Relaxed structures: amorphous SiO2/HfO2 with an oxide layer of 75% Ti and 25% Zr

Each slab has the added oxide between SiO2 below and HfO2 above. Learned potentials melted, quenched and relaxed it. DFT then relaxed only its middle, for up to 12 steps.

A slab (Hf24O112Si24Ti6Zr2), relaxed in r2SCAN:
168
Lattice="10.5 0 0 0 10.5 0 0 0 29" pbc="T T F"
O 3.533 9.895 5.2
O 1.272 0.677 5.289
O 3.287 2.171 5.256
O 3.229 7.18 5.549
O 9.991 2.781 5.643
Si 2.821 0.724 5.803
O 2.45 4.68 5.766
O 5.011 3.895 5.943
O 9.232 0.253 5.992
Si 0.002 1.269 6.05
O 7.404 2.807 6.099
Si 3.462 3.5 6.162
Si 3.416 8.642 6.23
Si 2.376 6.126 6.46
Si 8.826 3.444 6.57
O 0.836 6.633 6.622
O 8.62 5.064 6.669
Si 6.089 3.212 6.947
O 1.993 8.897 7.026
O 7.237 9.408 7.117
O 4.726 8.61 7.163
Si 8.752 9.887 7.291
O 3.221 0.674 7.409
O 6.768 6.92 7.363
O 9.786 8.64 7.464
O 0.48 1.343 7.609
Si 0.744 7.982 7.553
O 5.498 1.942 7.769
O 3.233 3.182 7.762
Si 7.53 5.58 7.785
Si 6.188 8.374 7.781
O 6.457 4.384 7.998
O 3.021 6.167 7.975
O 9.069 2.975 8.112
Si 3.953 1.817 8.311
O 8.807 0.345 8.611
Si 9.789 1.639 8.669
O 1.153 7.557 9.093
O 8.068 6.01 9.283
O 6.131 8.835 9.299
Si 2.56 6.79 9.414
O 3.909 1.287 9.81
O 3.737 7.778 9.889
O 10.238 1.755 10.21
Si 5.148 8.296 10.455
O 2.396 5.726 10.62
Si 7.569 6.413 10.782
O 6.06 7.088 11.017
Si 4.442 0.661 11.206
O 4.768 9.588 11.336
O 5.879 1.409 11.424
O 2.544 3.313 11.525
O 7.241 4.998 11.533
O 8.647 7.303 11.554
Si 9.905 1.248 11.728
Si 2.924 4.843 11.861
O 9.73 10.173 11.957
O 8.46 1.956 12.149
O 4.537 4.96 12.062
O 3.245 0.916 12.26
Si 6.908 1.908 12.54
O 0.676 1.778 12.606
Si 2.25 2.153 12.623
Si 6.05 4.854 12.598
Zr 8.892 8.671 13.021
O 6.33 3.318 13.147
O 2.191 5.207 13.251
O 6.9 8.777 13.284
O 6.628 1.084 13.933
O 6.28 5.829 13.899
O 2.75 2.65 14.075
O 9.672 7.747 14.537
Si 1.653 5.604 14.717
Ti 6.37 9.714 14.661
O 4.522 9.769 14.706
O 8.615 10.235 14.749
O 1.756 7.173 14.809
O 0.171 4.971 15.062
O 7.789 4.104 15.311
Ti 6.41 2.367 15.351
Si 6.519 5.184 15.36
O 0.837 10.133 15.418
O 10.074 2.215 15.474
O 5.322 4.075 15.512
Hf 3.484 3.199 15.82
O 4.864 1.627 15.898
Ti 9.575 3.794 15.897
Zr 3.124 10.406 15.919
Ti 9.692 0.386 15.976
O 2.524 5.001 16.007
Hf 0.475 8.131 15.98
O 6.706 8.854 16.206
O 7.551 1.647 16.461
O 2.346 1.707 16.522
O 6.642 6.047 16.684
O 2.418 8.746 16.754
O 9.54 9.204 17.146
O 0.704 6.778 17.655
O 9.116 3.933 17.766
O 9.4 1.031 17.939
Hf 7.667 8.738 17.878
O 3.682 3.562 17.966
O 3.881 10.435 18.001
O 6.556 3.4 18.14
O 1.14 3.551 18.111
O 8.553 6.952 18.201
Hf 7.56 5.192 18.317
Hf 2.175 5.359 18.261
O 3.319 7.088 18.311
O 1.406 0.043 18.372
O 6.93 0.062 18.447
Ti 7.6 1.78 18.456
Hf 2.239 1.88 18.554
Ti 2.452 8.922 18.582
O 6.043 8.431 19.202
Hf 10.233 0.035 19.522
Hf 4.989 3.506 19.548
Hf 10.114 7.053 19.507
Hf 10.202 3.583 19.59
O 6.008 5.414 19.572
Hf 5.179 10.452 19.55
Hf 4.751 6.991 19.655
O 0.947 8.607 19.677
O 6.066 1.774 19.828
O 0.815 5.387 19.796
O 8.885 8.918 19.935
O 0.765 1.847 19.972
O 3.607 1.836 20.026
O 8.699 2.015 20.029
O 3.507 5.19 20.005
O 8.774 5.217 20.045
O 3.671 8.895 20.081
O 4.712 0.076 21.683
O 9.964 0.067 21.697
O 4.713 3.574 21.684
O 9.966 3.568 21.7
O 4.714 7.075 21.68
O 9.965 7.07 21.7
O 2.185 0.07 21.878
O 7.438 0.08 21.89
O 2.188 3.574 21.882
O 7.439 3.576 21.888
O 2.185 7.073 21.877
O 7.442 7.078 21.889
Hf 3.305 1.823 22.165
Hf 8.556 1.826 22.184
Hf 3.304 5.325 22.164
Hf 8.556 5.326 22.184
Hf 3.304 8.823 22.162
Hf 8.556 8.829 22.183
Hf 0.723 0.069 23.277
Hf 5.964 0.079 23.272
Hf 0.725 3.57 23.279
Hf 5.966 3.577 23.271
Hf 0.724 7.071 23.279
Hf 5.966 7.078 23.269
O 4.675 1.83 23.64
O 4.673 5.33 23.638
O 4.673 8.828 23.636
O 1.875 1.82 23.696
O 7.116 1.83 23.706
O 9.933 1.82 23.653
O 1.871 5.324 23.696
O 7.113 5.328 23.701
O 9.928 5.319 23.657
O 1.873 8.818 23.697
O 7.113 8.829 23.702
O 9.929 8.827 23.656

A slab (Hf24O112Si24Ti6Zr2), relaxed in r2SCAN:
168
Lattice="10.5 0 0 0 10.5 0 0 0 29" pbc="T T F"
O 6.418 1.572 5.362
O 6.151 4.342 5.388
O 4.098 6.416 5.363
O 1.29 6.825 5.408
O 8.534 3.008 5.535
O 9.166 7.465 5.508
O 7.341 9.453 5.669
O 0.769 2.7 5.934
Si 6.956 3.012 5.932
O 6.619 6.899 5.94
O 4.811 10.078 5.927
O 10.021 4.987 5.997
Si 5.498 5.743 5.996
Si 6.309 0.128 6.122
Si 10.364 6.546 6.138
Si 2.75 7.057 6.102
Si 7.791 7.989 6.222
Si 9.867 3.431 6.343
O 2.774 8.665 6.333
O 2.642 0.963 6.392
Si 3.431 10.082 6.756
Si 2.055 2.389 6.89
O 3.116 3.634 6.911
O 5.06 5.32 7.502
O 2.64 6.227 7.496
O 6.863 2.955 7.565
O 6.517 0.387 7.707
O 10.346 6.828 7.749
O 8.091 8.083 7.83
O 9.66 3.035 7.918
Si 3.524 4.917 7.855
O 1.585 2.335 8.449
O 3.594 10.123 8.363
Si 6.589 1.735 8.592
Si 9.029 7.041 8.669
O 8.13 5.674 8.843
Si 0.245 2.902 9.165
O 5.062 1.675 9.274
O 3.257 4.771 9.442
Si 4.015 0.486 9.694
O 0.684 4.375 9.717
O 7.62 1.556 9.829
O 1.611 6.842 10.128
O 9.575 7.626 10.058
O 0.913 9.543 10.069
O 0.053 1.672 10.243
O 6.554 3.905 10.344
Si 7.794 4.984 10.255
Si 1.935 5.244 10.272
O 2.654 1.037 10.372
O 8.903 3.795 10.615
Si 0.571 8.026 10.564
Si 1.152 0.539 10.723
Si 7.642 2.77 10.882
O 4.652 10.075 10.904
O 7.625 6.013 11.461
O 2.202 4.91 11.84
O 0.574 8.027 12.179
O 1.07 0.405 12.327
O 7.509 2.467 12.437
Si 4.508 9.652 12.468
O 3.575 8.294 12.637
O 8.299 8.141 12.688
Si 7.947 6.591 12.92
O 8.412 0.149 12.967
O 6.016 9.365 13.018
Ti 1.907 7.913 13.365
Si 7.563 9.36 13.413
Si 8.386 1.663 13.541
O 3.896 0.179 13.567
Ti 2.437 4.751 13.619
O 9.15 5.876 13.714
O 9.875 2.174 13.81
O 6.631 6.554 13.895
O 2.2 2.886 14.046
O 4.159 5.159 13.964
Zr 0.958 1.01 14.172
O 1.714 6.305 14.207
O 1.743 9.251 14.553
O 7.53 1.682 14.913
Ti 5.211 6.309 14.958
O 7.773 9.207 15.038
Hf 3.561 9.823 15.433
Ti 9.236 5.712 15.547
Zr 3.609 2.499 15.559
O 4.485 7.927 15.575
O 10.055 0.07 15.705
O 7.857 4.516 15.694
O 2.262 0.914 15.783
O 5.479 3.455 15.807
O 10.461 4.573 15.932
Si 9.111 9.254 15.935
O 4.861 0.742 16.02
O 9.76 7.743 16.002
Ti 7.227 2.93 16.151
O 3.142 4.209 16.391
O 5.775 6.017 16.683
O 8.827 2.546 17.529
O 3.621 9.436 17.57
O 8.813 9.488 17.566
O 0.906 2.423 17.711
Hf 4.739 4.316 17.668
O 3.758 2.29 17.753
O 6.29 2.392 17.825
O 8.888 5.934 17.754
Hf 4.981 7.715 17.815
O 0.881 9.373 17.804
O 6.16 9.417 17.796
Hf 10.404 0.684 17.916
O 0.932 5.973 17.853
Hf 10.369 4.171 17.965
O 3.745 6.101 17.96
Hf 5.117 0.672 18.08
Hf 10.365 7.628 18.124
O 6.62 4.535 19.011
O 6.656 7.372 19.088
Hf 2.403 2.426 19.245
Hf 7.594 9.358 19.229
Hf 7.731 2.439 19.251
Hf 2.357 5.903 19.322
Ti 7.767 5.861 19.285
Hf 2.422 9.418 19.257
O 1.32 0.681 19.439
O 6.631 0.658 19.547
O 1.291 4.142 19.495
O 9.139 0.745 19.552
O 3.844 4.135 19.623
O 1.348 7.69 19.604
O 3.846 0.63 19.7
O 9.085 4.152 19.684
O 9.099 7.794 19.693
O 3.96 7.905 19.668
O 2.724 2.451 21.341
O 7.973 2.451 21.344
O 2.724 5.953 21.342
O 7.973 5.952 21.344
O 7.974 9.45 21.343
O 2.724 9.451 21.341
O 0.001 2.449 21.544
O 5.253 2.45 21.54
O 0.002 5.948 21.542
O 5.253 5.95 21.538
O 0.002 9.449 21.541
O 5.252 9.451 21.538
Hf 4.141 0.702 21.826
Hf 9.391 0.697 21.829
Hf 4.14 4.201 21.825
Hf 9.389 4.198 21.83
Hf 4.14 7.7 21.824
Hf 9.389 7.698 21.829
Hf 1.477 2.448 22.929
Hf 6.726 2.449 22.929
Hf 1.477 5.947 22.929
Hf 6.726 5.949 22.929
Hf 1.478 9.447 22.928
Hf 6.725 9.45 22.928
O 2.774 0.7 23.298
O 8.023 0.699 23.301
O 2.772 4.2 23.297
O 8.022 4.201 23.303
O 2.773 7.701 23.3
O 8.023 7.7 23.303
O 0.332 0.697 23.354
O 5.581 0.701 23.351
O 0.332 4.198 23.357
O 5.581 4.201 23.352
O 0.333 7.698 23.354
O 5.582 7.701 23.351

A slab (Hf24O112Si24Ti6Zr2), relaxed in r2SCAN:
168
Lattice="10.5 0 0 0 10.5 0 0 0 29" pbc="T T F"
O 5.259 4.156 5.42
O 2.559 4.74 5.35
O 4.433 6.752 5.364
O 10.474 4.151 5.687
Si 4.066 5.213 5.798
O 2.59 8.597 5.797
O 5.955 1.586 5.905
O 5.133 9.379 5.86
O 7.864 3.404 6.098
O 10.284 9.016 6.075
Si 4.122 8.143 6.203
Si 6.244 3.152 6.284
Si 1.242 4.993 6.302
O 0.971 6.608 6.333
O 7.634 10.082 6.361
Si 6.064 0.06 6.518
Si 1.165 8.214 6.504
Si 9.262 3.897 6.762
Si 8.955 9.348 7.001
O 3.843 5.244 7.397
O 9.126 5.378 7.404
O 8.441 7.936 7.574
O 5.896 3.523 7.83
O 4.256 7.725 7.801
O 1.379 4.453 7.854
O 5.434 0.229 8.018
O 9.848 2.943 7.977
O 1.408 8.662 8.038
O 6.817 6.023 8.178
O 9.446 10.3 8.215
Si 8.358 6.497 8.254
Si 3.867 6.323 8.591
Si 6.134 4.733 8.892
Si 0.545 3.571 8.951
O 2.458 6.669 9.228
Si 5.729 1.009 9.394
O 7.392 1.205 9.441
O 1.762 2.597 9.492
Si 1.904 8.181 9.5
Si 8.59 0.057 9.646
O 4.582 2.184 9.562
O 4.849 5.52 9.571
O 8.87 6.424 9.793
O 6.788 3.99 10.155
O 10.398 4.33 10.206
O 2.884 9.285 10.212
O 7.711 9.273 10.227
Si 3.154 2.416 10.328
O 5.394 10.453 10.564
O 0.868 7.901 10.693
O 9.676 0.299 10.828
Si 9.466 5.445 10.959
O 5.631 7.924 11.249
Si 6.391 9.329 11.174
O 3.01 1.147 11.26
O 3.283 3.607 11.427
O 3.282 6.739 11.606
Si 2.74 10.141 11.588
Si 6.814 4.358 11.75
O 8.342 4.801 11.903
O 5.734 5.5 12.046
O 10.331 6.172 12.089
Si 4.816 6.798 12.086
Ti 1.486 6.865 12.124
O 1.302 10.098 12.302
Si 10.175 10.338 12.34
O 6.586 9.925 12.69
O 6.489 3.206 12.813
O 3.848 9.717 12.796
O 9.66 8.91 12.928
Si 2.796 3.705 12.962
O 1.834 5.034 13.059
O 9.714 1.006 13.361
Si 5.29 10.316 13.582
O 2.26 2.367 13.69
O 4.599 7.091 13.7
O 7.334 7.452 13.758
O 1.965 7.525 13.86
O 5.134 1.316 14.016
O 3.926 4.313 14.009
Zr 5.749 3.204 14.643
Zr 9.082 8.063 14.624
Ti 3.361 8.731 14.614
Hf 2.655 5.783 14.811
O 9.13 5.876 14.809
Ti 6.168 6.966 14.938
O 5.156 9.296 14.861
O 6.16 5.198 15.094
O 2.53 10.185 15.189
Hf 9.236 1.218 15.275
Ti 2.288 1.559 15.381
O 8.969 9.835 15.503
O 7.514 2.443 15.592
O 0.577 1.794 15.745
O 1.197 4.925 15.741
O 3.825 2.625 15.961
O 3.608 7.364 15.961
O 0.192 7.474 16.105
Ti 9.999 5.542 16.204
O 7.365 7.732 16.329
O 9.006 4.226 17.303
O 8.984 1.277 17.524
O 2.493 1.191 17.577
O 5.767 3.686 17.601
O 5.906 1.145 17.724
Hf 7.596 2.749 17.669
O 2.215 6.232 17.832
O 5.726 6.33 17.76
Hf 4.226 2.278 17.873
O 9.29 6.681 17.954
Hf 3.963 7.419 18.002
Hf 0.677 7.685 18.036
Ti 7.203 7.666 18.122
O 5.467 8.73 18.413
O 2.582 8.774 18.518
O 0.239 9.532 18.579
O 7.811 9.282 18.948
Hf 2.074 0.129 19.159
Hf 9.28 0.262 19.189
O 3.791 3.821 19.174
O 0.449 4.039 19.238
Hf 5.744 4.978 19.24
Hf 9.246 5.104 19.251
Hf 5.999 10.448 19.282
O 7.547 3.947 19.418
Hf 2.118 4.98 19.393
O 4.059 0.913 19.66
O 7.384 6.488 19.707
O 0.493 1.222 19.817
O 7.522 1.273 19.777
O 4.027 6.376 19.768
O 0.547 6.57 19.798
O 2.252 0.031 21.409
O 5.751 0.032 21.409
O 9.254 0.031 21.409
O 2.251 5.282 21.407
O 5.752 5.282 21.407
O 9.253 5.282 21.406
O 2.252 2.557 21.601
O 5.752 2.557 21.603
O 9.25 2.557 21.601
O 2.251 7.809 21.599
O 5.752 7.808 21.602
O 9.251 7.808 21.601
Hf 0.5 1.442 21.891
Hf 4.001 1.442 21.892
Hf 7.501 1.443 21.892
Hf 0.501 6.692 21.889
Hf 4.001 6.693 21.89
Hf 7.501 6.693 21.89
Hf 2.252 4.028 22.99
Hf 5.752 4.029 22.991
Hf 9.252 4.029 22.99
Hf 2.252 9.278 22.991
Hf 5.752 9.279 22.992
Hf 9.253 9.278 22.992
O 0.502 0.073 23.366
O 4.002 0.072 23.367
O 7.501 0.071 23.366
O 0.501 2.881 23.413
O 4.002 2.881 23.416
O 7.501 2.88 23.419
O 0.5 5.323 23.364
O 4.001 5.322 23.364
O 7.503 5.322 23.363
O 0.502 8.13 23.415
O 4.001 8.13 23.416
O 7.502 8.13 23.418

A slab (Hf24O112Si24Ti6Zr2), relaxed in r2SCAN:
168
Lattice="10.5 0 0 0 10.5 0 0 0 29" pbc="T T F"
O 8.712 0.802 5.242
O 3.571 0.845 5.409
O 0.924 1.578 5.357
O 3.072 6.178 5.398
O 9.361 3.34 5.484
O 2.744 3.464 5.498
O 6.132 10.405 5.64
O 8.337 8.736 5.684
Si 9.87 1.815 5.822
O 0.664 5.128 5.805
Si 2.43 1.911 5.926
O 8.807 6.131 5.894
O 4.128 8.732 5.868
Si 2.249 4.91 6.046
Si 7.721 10.218 5.986
Si 9.651 4.77 6.228
Si 4.583 10.281 6.167
Si 3.612 7.319 6.454
Si 8.448 7.494 6.724
O 4.711 6.505 7.332
O 9.931 1.533 7.425
O 7.008 7.413 7.418
O 2.352 7.602 7.464
O 2.51 1.845 7.553
O 7.852 10.403 7.598
O 2.392 4.998 7.671
O 4.439 0.126 7.77
O 9.295 4.494 7.8
O 9.434 7.773 8.002
O 7.606 2.42 8.094
O 6.715 4.896 8.182
Si 6.062 6.389 8.193
Si 8.604 1.15 8.279
Si 2.115 6.365 8.503
Si 3.667 1.329 8.572
Si 7.96 3.932 8.553
O 4.771 2.489 8.948
O 0.701 6.489 9.24
Si 9.986 7.498 9.441
O 5.857 7.016 9.696
O 2.987 0.556 9.815
O 8.95 0.703 9.817
O 3.05 6.275 9.802
O 8.604 3.933 10.06
O 10.338 8.939 10.085
O 8.906 6.691 10.323
Si 4.986 3.009 10.528
O 2.406 8.621 10.674
O 4.897 9.344 10.694
O 6.555 2.791 10.797
Si 9.336 9.983 10.831
Si 3.342 9.923 10.908
O 4.763 4.572 11.025
Si 5.358 7.841 10.998
Si 2.655 7.095 11.142
Si 7.759 3.688 11.404
O 8.121 9.043 11.362
O 4.134 2.155 11.559
O 4.148 7.051 11.825
O 7.287 5.211 11.907
Ti 8.177 7.25 11.852
O 10.063 0.044 12.174
O 1.619 6.598 12.227
O 6.346 7.44 12.239
O 3.173 10.386 12.425
Ti 5.499 5.418 12.471
O 8.276 2.945 12.723
O 6.188 0.992 13.228
O 9.367 7.042 13.165
Zr 4.193 1.321 13.36
O 5.695 3.854 13.498
Si 10.374 10.253 13.726
Ti 6.92 2.419 13.941
Hf 0.578 6.628 13.912
O 0.617 4.651 13.974
O 3.097 2.943 14.105
O 0.872 9.029 14.145
O 0.721 1.032 14.341
O 4.934 6.025 14.289
O 9.06 10.073 14.697
Hf 1.275 2.993 14.849
O 3.728 10.386 14.995
O 8.093 2.056 15.349
O 5.329 2.265 15.317
O 7.433 6.906 15.306
Zr 4.434 3.952 15.467
Si 5.822 6.679 15.498
O 8.285 4.522 15.624
O 10.203 6.331 15.846
Hf 1.848 10.134 15.855
O 2.427 4.605 16.008
O 5.178 8.069 15.962
Si 8.584 6.043 16.103
Ti 8.37 0.152 16.293
Ti 4.925 9.827 16.28
O 1.872 1.78 16.462
Si 8.672 3.123 16.496
O 5.671 5.411 16.544
O 1.512 8.283 16.539
O 6.588 10.487 16.519
O 10.359 3.52 16.577
Hf 1.013 5.132 17.238
O 9.211 1.54 17.254
O 3.693 10.059 17.577
O 0.752 10.379 17.597
O 8.6 6.443 17.675
O 8.859 9.465 17.68
O 7.874 3.522 17.838
O 4.34 3.564 17.843
Hf 0.586 1.843 18.112
O 3.938 6.57 18.097
Hf 0.289 8.483 18.153
Ti 5.068 5.182 18.406
O 1.522 3.72 18.603
O 1.088 6.531 18.635
O 1.994 1.33 19.455
Hf 3.239 3.004 19.526
O 6.538 5.2 19.491
O 1.783 8.797 19.48
O 7.171 1.12 19.567
Hf 8.078 6.466 19.613
O 6.936 8.22 19.576
Hf 7.996 9.787 19.576
Hf 3.277 10.22 19.57
Hf 8.125 2.827 19.656
Hf 2.86 7.003 19.654
O 9.775 1.725 19.88
O 3.911 4.935 20.036
O 9.565 8.37 19.974
O 4.395 1.413 20.064
O 9.267 4.862 20.085
O 4.205 8.457 20.11
O 3.105 3.155 21.696
O 8.359 3.174 21.695
O 3.11 6.645 21.702
O 8.362 6.673 21.694
O 3.104 10.168 21.705
O 8.357 10.162 21.703
O 0.382 3.167 21.897
O 5.634 3.164 21.883
O 0.389 6.668 21.894
O 5.635 6.661 21.885
O 0.383 10.164 21.91
O 5.629 10.166 21.899
Hf 4.513 1.416 22.186
Hf 9.77 1.417 22.188
Hf 4.514 4.911 22.18
Hf 9.77 4.919 22.181
Hf 4.521 8.41 22.183
Hf 9.77 8.414 22.193
Hf 1.854 3.163 23.285
Hf 7.098 3.169 23.276
Hf 1.853 6.659 23.287
Hf 7.103 6.664 23.276
Hf 1.854 10.162 23.293
Hf 7.101 10.166 23.284
O 8.39 1.423 23.65
O 8.39 4.923 23.647
O 3.145 8.406 23.65
O 0.703 1.417 23.718
O 3.144 1.416 23.662
O 5.951 1.422 23.709
O 0.7 4.917 23.714
O 3.143 4.902 23.656
O 5.949 4.915 23.705
O 0.705 8.409 23.723
O 5.954 8.412 23.707
O 8.393 8.415 23.659

A slab (Hf24O112Si24Ti6Zr2), relaxed in r2SCAN:
168
Lattice="10.5 0 0 0 10.5 0 0 0 29" pbc="T T F"
O 4.519 5.859 5.154
O 6.736 7.377 5.293
O 4.384 8.617 5.256
O 4.951 3.143 5.489
O 8.844 5.83 5.631
O 5.227 0.574 5.691
Si 5.155 7.275 5.677
O 8.979 3.137 5.83
O 2.621 10.382 5.943
O 0.638 4.596 6.088
Si 4.517 4.554 6.145
Si 8.043 7.101 6.228
Si 4.161 9.939 6.162
O 8.569 0.456 6.337
Si 9.541 4.578 6.347
O 9.036 8.365 6.29
O 1.422 2.11 6.398
Si 5.426 1.963 6.506
O 3.075 4.313 6.839
Si 8.461 1.982 6.852
Si 1.598 0.597 6.979
Si 1.624 3.633 6.952
O 6.899 2.22 7.071
Si 9.264 9.726 7.126
O 0.322 10.137 7.171
O 5.689 4.797 7.252
O 5.017 7.252 7.304
O 7.51 6.721 7.726
O 4.37 9.854 7.802
O 4.508 1.939 7.86
O 9.303 4.631 7.981
Si 6.006 6.187 8.024
O 9.339 2.092 8.233
O 2.257 0.732 8.457
O 1.1 3.578 8.505
Si 3.866 0.668 8.643
O 8.564 9.489 8.594
Si 10.008 3.449 8.866
O 5.454 6.171 9.545
O 0.555 8.82 9.824
Si 9.457 9.305 9.997
O 4.299 0.339 10.134
O 2.844 7.015 10.226
O 9.663 3.615 10.414
Si 4.383 6.574 10.693
Si 1.481 7.802 10.758
O 8.703 8.174 10.873
O 9.389 0.125 10.961
O 6.95 1.004 11.291
O 0.353 6.756 11.289
Ti 5.172 0.983 11.531
O 4.486 2.649 11.495
O 5.012 7.867 11.473
O 6.779 3.933 11.702
O 4.404 5.309 11.729
Si 9.424 7.198 11.956
Si 8.333 0.659 12.085
Si 5.234 3.948 12.121
Zr 8.721 4.025 12.102
O 8.485 5.945 12.144
O 2.013 8.636 12.068
O 8.905 2.006 12.799
O 4.891 10.191 12.813
Si 5.007 8.607 12.888
O 7.97 10.159 13.307
O 0.113 3.968 13.397
O 9.521 7.874 13.442
O 1.658 6.48 13.541
Si 2.157 7.994 13.554
O 5.183 3.598 13.709
O 3.818 7.968 13.846
O 6.199 8.074 13.906
Ti 1.222 4.968 14.475
Hf 8.067 8.635 14.524
O 8.386 4.344 14.641
O 1.496 8.933 14.644
Zr 9.751 2.529 14.733
O 2.93 4.408 14.655
O 0.088 0.695 14.894
Si 4.479 4.118 15.055
O 2.656 0.587 15.55
O 5.559 5.344 15.459
Ti 5.056 7.301 15.484
Si 1.243 10.272 15.521
O 5.435 0.769 15.665
O 8.057 2.053 15.693
O 0.536 3.443 15.993
O 0.877 6.069 15.998
O 3.478 6.603 15.973
O 7.559 7.132 15.983
Hf 7.574 5.159 16.172
O 4.388 3.079 16.275
O 7.832 9.631 16.336
Ti 7.035 0.85 16.416
O 4.894 8.715 16.48
Ti 3.913 1.336 16.587
Si 2.223 6.143 16.844
O 0.831 9.721 16.981
O 2.424 4.794 17.727
O 8.97 4.833 17.774
O 2.258 1.922 17.909
O 6.51 4.39 17.886
O 6.729 1.763 18.005
Hf 0.862 3.34 17.997
O 5.938 7.068 18.105
O 2.306 7.229 18.085
Hf 7.738 8.335 18.149
O 4.361 0.379 18.18
O 9.592 7.475 18.184
O 9.514 2.379 18.274
Hf 4.444 8.639 18.474
Ti 7.86 3.413 18.658
Hf 0.787 8.673 18.657
O 8.678 9.941 18.886
O 2.735 9.375 19.221
O 6.141 9.444 19.204
O 0.69 4.767 19.528
Hf 2.49 0.852 19.629
Hf 5.92 0.893 19.634
Hf 5.957 5.721 19.63
Hf 9.501 5.958 19.605
Hf 9.572 0.951 19.728
Hf 2.582 5.784 19.708
O 4.246 4.75 19.788
O 0.634 10.201 19.88
O 7.757 7.204 20.003
O 0.861 2.139 20.113
O 7.81 4.603 20.065
O 4.238 7.272 20.08
O 4.241 1.811 20.229
O 7.711 1.945 20.195
O 0.729 7.223 20.182
O 2.507 0.818 21.811
O 5.999 0.816 21.812
O 9.494 0.816 21.813
O 2.503 6.074 21.786
O 5.997 6.07 21.79
O 9.495 6.071 21.787
O 2.503 3.345 21.996
O 5.999 3.343 22.006
O 9.499 3.342 22.002
O 2.506 8.601 21.984
O 6.008 8.599 21.987
O 9.503 8.6 21.985
Hf 0.752 2.23 22.294
Hf 4.25 2.227 22.298
Hf 7.748 2.229 22.299
Hf 0.754 7.485 22.265
Hf 4.255 7.482 22.266
Hf 7.754 7.481 22.269
Hf 2.502 4.823 23.375
Hf 5.999 4.823 23.382
Hf 9.501 4.823 23.377
Hf 2.506 10.061 23.389
Hf 6.006 10.061 23.391
Hf 9.504 10.06 23.39
O 0.75 6.115 23.736
O 4.248 6.114 23.744
O 7.748 6.115 23.745
O 0.753 0.856 23.764
O 4.253 0.855 23.773
O 7.748 0.857 23.774
O 0.753 3.675 23.811
O 4.247 3.672 23.819
O 7.751 3.675 23.817
O 0.755 8.912 23.803
O 4.257 8.911 23.803
O 7.758 8.912 23.808
